Relaxed surfaces of Ca2Ni3O8 (C2/m)

Miller indices refer to the conventional cell with roughly a = 10.9 Å, b = 5.8 Å, c = 4.9 Å, beta = 109.5°. A slab's termination, or an adsorbate's site, needn't be the most stable one. Unless it was free, the lattice is the bulk crystal's, which may come from another functional.

A (100) slab (4 Ca, 6 Ni and 16 O atoms), relaxed in r2SCAN:
26
Lattice="4.8756 0 0 0 5.7301 0 0 0 24.7423" pbc="T T F"
Ca 3.068 0 7.871
O 0.186 0 8.691
O 2.202 1.624 8.816
O 4.691 2.865 8.829
O 2.202 4.106 8.816
Ni 0.666 1.434 9.782
Ni 3.102 2.865 9.817
Ni 0.666 4.296 9.782
O 1.237 0 10.807
O 3.994 1.568 10.802
O 1.458 2.865 10.776
O 3.994 4.162 10.802
Ca 3.078 0 12.106
Ca 4.872 2.865 12.636
O 3.956 1.297 13.941
O 1.838 2.865 13.935
O 3.956 4.433 13.941
O 1.616 0 13.967
Ni 4.848 0 14.926
Ni 2.408 1.431 14.961
Ni 2.408 4.299 14.961
O 3.259 0 15.913
O 0.872 1.241 15.926
O 0.872 4.489 15.926
O 2.888 2.865 16.051
Ca 0.006 2.865 16.871

A (100) slab with OH added as an adsorbate (8 Ca, 1 H, 12 Ni and 33 O atoms, net moment 1 μB), relaxed in r2SCAN with the first 26 atoms held:
54
Lattice="4.8756 5.7301 0 -4.8756 5.7301 0 0 0 24.7423" pbc="T T F"
Ca -1.808 5.73 6.621
Ca 3.068 5.73 6.621
O -4.689 5.73 7.441
O 0.186 5.73 7.441
O -0.185 2.865 7.579
O -2.674 4.106 7.566
O 2.202 4.106 7.566
O -2.674 7.354 7.566
O 2.202 7.354 7.566
O -0.185 8.595 7.579
Ni 0.666 1.434 8.532
Ni 0.666 4.296 8.532
Ni 0.666 7.164 8.532
Ni 0.666 10.027 8.532
Ni -1.773 2.865 8.567
Ni -1.773 8.595 8.567
O 1.458 2.865 9.526
O 1.458 8.595 9.526
O -0.882 1.568 9.552
O -0.882 4.162 9.552
O -3.639 5.73 9.557
O 1.237 5.73 9.557
O -0.882 7.298 9.552
O -0.882 9.892 9.552
Ca -1.798 5.73 10.856
Ca 3.078 5.73 10.856
Ca -0.012 2.865 11.397
Ca 0.032 8.595 11.402
O 1.884 2.865 12.603
O -0.891 1.266 12.694
O -0.891 4.464 12.695
O -3.25 5.704 12.725
O 1.625 5.756 12.724
O -0.892 7.012 12.673
O 1.914 8.595 12.689
O -0.892 10.179 12.673
Ni -2.409 4.274 13.738
Ni 2.42 4.306 13.661
Ni -0.006 5.752 13.689
Ni -2.455 7.154 13.661
Ni 2.467 7.187 13.738
Ni -0.006 11.438 13.689
O 0.878 1.27 14.654
O 0.878 4.459 14.655
O 3.269 5.7 14.653
O -1.607 5.76 14.654
O 0.897 7.028 14.692
O -1.903 8.596 14.68
O 0.896 10.162 14.693
O -1.819 2.865 14.757
Ca -0.077 8.594 15.893
Ca 1.181 2.864 16.096
O -1.836 8.592 17.429
H -1.778 8.584 18.385

A (100) slab with OH added as an adsorbate (8 Ca, 1 H, 12 Ni and 33 O atoms, net moment 1 μB), relaxed in r2SCAN with the first 26 atoms held:
54
Lattice="4.8756 5.7301 0 -4.8756 5.7301 0 0 0 24.7423" pbc="T T F"
Ca -1.808 5.73 6.621
Ca 3.068 5.73 6.621
O -4.689 5.73 7.441
O 0.186 5.73 7.441
O -0.185 2.865 7.579
O -2.674 4.106 7.566
O 2.202 4.106 7.566
O -2.674 7.354 7.566
O 2.202 7.354 7.566
O -0.185 8.595 7.579
Ni 0.666 1.434 8.532
Ni 0.666 4.296 8.532
Ni 0.666 7.164 8.532
Ni 0.666 10.027 8.532
Ni -1.773 2.865 8.567
Ni -1.773 8.595 8.567
O 1.458 2.865 9.526
O 1.458 8.595 9.526
O -0.882 1.568 9.552
O -0.882 4.162 9.552
O -3.639 5.73 9.557
O 1.237 5.73 9.557
O -0.882 7.298 9.552
O -0.882 9.892 9.552
Ca -1.798 5.73 10.856
Ca 3.078 5.73 10.856
Ca 0.033 2.865 11.397
Ca -0.018 8.595 11.392
O 1.954 2.865 12.627
O -0.943 1.325 12.674
O -0.943 4.405 12.674
O 1.619 5.697 12.712
O -3.257 5.763 12.712
O -0.876 6.983 12.7
O 1.782 8.595 12.721
O -0.876 10.207 12.699
Ni -0.021 0.061 13.668
Ni -2.482 4.301 13.717
Ni 2.454 4.286 13.704
Ni -0.021 5.669 13.668
Ni -2.422 7.175 13.704
Ni 2.394 7.159 13.717
O 0.877 1.365 14.617
O 0.877 4.365 14.617
O -1.612 5.713 14.649
O 3.264 5.747 14.649
O 0.88 6.887 14.703
O -1.831 8.595 14.744
O 0.88 10.303 14.702
O -2.019 2.865 14.805
Ca 0.156 8.595 15.717
Ca -0.073 2.865 15.992
O -0.236 2.865 18.074
H -0.243 2.868 19.029

A (100) slab (8 Ca, 12 Ni and 32 O atoms), relaxed in r2SCAN with the first 26 atoms held:
52
Lattice="4.8756 5.7301 0 -4.8756 5.7301 0 0 0 24.7423" pbc="T T F"
Ca -1.808 5.73 6.621
Ca 3.068 5.73 6.621
O -4.689 5.73 7.441
O 0.186 5.73 7.441
O -0.185 2.865 7.579
O -2.674 4.106 7.566
O 2.202 4.106 7.566
O -2.674 7.354 7.566
O 2.202 7.354 7.566
O -0.185 8.595 7.579
Ni 0.666 1.434 8.532
Ni 0.666 4.296 8.532
Ni 0.666 7.164 8.532
Ni 0.666 10.027 8.532
Ni -1.773 2.865 8.567
Ni -1.773 8.595 8.567
O 1.458 2.865 9.526
O 1.458 8.595 9.526
O -0.882 1.568 9.552
O -0.882 4.162 9.552
O -3.639 5.73 9.557
O 1.237 5.73 9.557
O -0.882 7.298 9.552
O -0.882 9.892 9.552
Ca -1.798 5.73 10.856
Ca 3.078 5.73 10.856
Ca 0.001 2.865 11.386
Ca -0.003 8.595 11.386
O -0.915 1.299 12.691
O 1.848 2.865 12.682
O -0.915 4.431 12.691
O -3.254 5.732 12.718
O 1.621 5.729 12.718
O -0.912 7.023 12.69
O 1.84 8.596 12.685
O -0.912 10.167 12.69
Ni -2.464 4.299 13.711
Ni 2.417 4.299 13.71
Ni -0.022 5.727 13.677
Ni 4.854 5.734 13.677
Ni -2.459 7.162 13.71
Ni 2.412 7.161 13.711
O 0.881 1.245 14.676
O 0.881 4.485 14.677
O -1.61 5.728 14.664
O 3.266 5.732 14.664
O 0.877 6.968 14.677
O 0.877 10.223 14.677
O -1.988 2.865 14.802
O -1.973 8.596 14.797
Ca 0.004 2.865 15.62
Ca 0.018 8.595 15.623

A (100) slab (8 Ca, 12 Ni and 32 O atoms), relaxed in HSE06+D4 with the first 26 atoms held:
52
Lattice="4.8756 5.7301 0 -4.8756 5.7301 0 0 0 24.7423" pbc="T T F"
Ca -1.808 5.73 6.621
Ca 3.068 5.73 6.621
O -4.689 5.73 7.441
O 0.186 5.73 7.441
O -0.185 2.865 7.579
O -2.674 4.106 7.566
O 2.202 4.106 7.566
O -2.674 7.354 7.566
O 2.202 7.354 7.566
O -0.185 8.595 7.579
Ni 0.666 1.434 8.532
Ni 0.666 4.296 8.532
Ni 0.666 7.164 8.532
Ni 0.666 10.027 8.532
Ni -1.773 2.865 8.567
Ni -1.773 8.595 8.567
O 1.458 2.865 9.526
O 1.458 8.595 9.526
O -0.882 1.568 9.552
O -0.882 4.162 9.552
O -3.639 5.73 9.557
O 1.237 5.73 9.557
O -0.882 7.298 9.552
O -0.882 9.892 9.552
Ca -1.798 5.73 10.856
Ca 3.078 5.73 10.856
Ca -0.007 2.865 11.367
Ca -0.007 8.595 11.367
O -0.923 1.293 12.667
O 1.839 2.865 12.663
O -0.923 4.438 12.667
O -3.262 5.73 12.691
O 1.614 5.73 12.691
O -0.923 7.023 12.667
O 1.839 8.595 12.663
O -0.923 10.168 12.667
Ni -0.029 5.73 13.637
Ni 4.847 5.73 13.637
Ni -2.47 4.299 13.671
Ni 2.406 4.299 13.671
Ni -2.47 7.161 13.671
Ni 2.406 7.161 13.671
O 0.875 1.235 14.625
O 0.875 4.495 14.625
O -1.609 5.73 14.612
O 3.267 5.73 14.612
O 0.875 6.965 14.625
O 0.875 10.225 14.625
O -1.996 2.865 14.742
O -1.996 8.595 14.742
Ca -0.002 2.865 15.539
Ca -0.002 8.595 15.539

A (100) slab with OH added as an adsorbate (8 Ca, 1 H, 12 Ni and 33 O atoms, net moment 1 μB), relaxed in HSE06+D4 with the first 26 atoms held:
54
Lattice="4.8756 5.7301 0 -4.8756 5.7301 0 0 0 24.7423" pbc="T T F"
Ca -1.808 5.73 6.621
Ca 3.068 5.73 6.621
O -4.689 5.73 7.441
O 0.186 5.73 7.441
O -0.185 2.865 7.579
O -2.674 4.106 7.566
O 2.202 4.106 7.566
O -2.674 7.354 7.566
O 2.202 7.354 7.566
O -0.185 8.595 7.579
Ni 0.666 1.434 8.532
Ni 0.666 4.296 8.532
Ni 0.666 7.164 8.532
Ni 0.666 10.027 8.532
Ni -1.773 2.865 8.567
Ni -1.773 8.595 8.567
O 1.458 2.865 9.526
O 1.458 8.595 9.526
O -0.882 1.568 9.552
O -0.882 4.162 9.552
O -3.639 5.73 9.557
O 1.237 5.73 9.557
O -0.882 7.298 9.552
O -0.882 9.892 9.552
Ca -1.798 5.73 10.856
Ca 3.078 5.73 10.856
Ca -0.023 2.865 11.379
Ca 0.01 8.595 11.385
O 1.867 2.864 12.579
O -0.903 1.251 12.666
O -0.903 4.478 12.666
O -3.257 5.675 12.719
O 1.619 5.785 12.719
O -0.907 7.009 12.653
O 1.897 8.595 12.659
O -0.907 10.181 12.653
Ni 2.403 4.3 13.623
Ni -2.473 7.159 13.622
Ni -2.437 4.303 13.685
Ni 4.856 5.706 13.668
Ni -0.019 5.753 13.668
Ni 2.439 7.156 13.685
O 0.855 1.287 14.606
O 0.855 4.442 14.606
O 3.257 5.7 14.603
O -1.618 5.759 14.603
O -1.936 8.594 14.614
O -1.79 2.865 14.692
O 0.893 7.04 14.663
O 0.893 10.149 14.663
Ca -0.131 8.594 15.818
Ca 1.173 2.864 16.034
O -1.856 8.599 17.374
H -1.793 8.596 18.327
